Relaxed structures: Cs2ZrPAs

In Cs2ZrPAs, every Zr atom was replaced by Ti, Nb, Hf or Ta. Each began in the structure of Cs2ZrPAs, and the atoms and the lattice relaxed within its symmetry.

Cs2ZrPAs (Immm), relaxed in PBEsol (GPAW) (doubtful: it relaxed to a cell whose proportions differ from the given one's by over 8%):
{"group": "Immm", "cell": {"a": 5.136, "b": 5.279, "c": 13.36}, "sites": [["As", "2c", 0, 0, 0.5], ["Cs", "4j", 0, 0.5, 0.1746], ["P", "2a", 0, 0, 0], ["Zr", "2b", 0, 0.5, 0.5]]}

Cs2TaPAs (Immm), unstable to distortion according to a learned potential, relaxed in PBEsol (GPAW) (doubtful: it relaxed to a cell whose proportions differ from the given one's by over 8%):
{"group": "Immm", "cell": {"a": 4.89, "b": 5.047, "c": 13.763}, "sites": [["As", "2c", 0, 0, 0.5], ["Cs", "4j", 0, 0.5, 0.177], ["P", "2a", 0, 0, 0], ["Ta", "2b", 0, 0.5, 0.5]]}

Cs2TiPAs (Immm), held on the lattice of Cs2ZrPAs, spin-polarized, relaxed in PBE (VASP):
{"group": "Immm", "cell": {"a": 5.177, "b": 5.329, "c": 15.054}, "sites": [["As", "2c", 0, 0, 0.5], ["Cs", "4j", 0, 0.5, 0.1587], ["P", "2a", 0, 0, 0], ["Ti", "2b", 0, 0.5, 0.5]]}
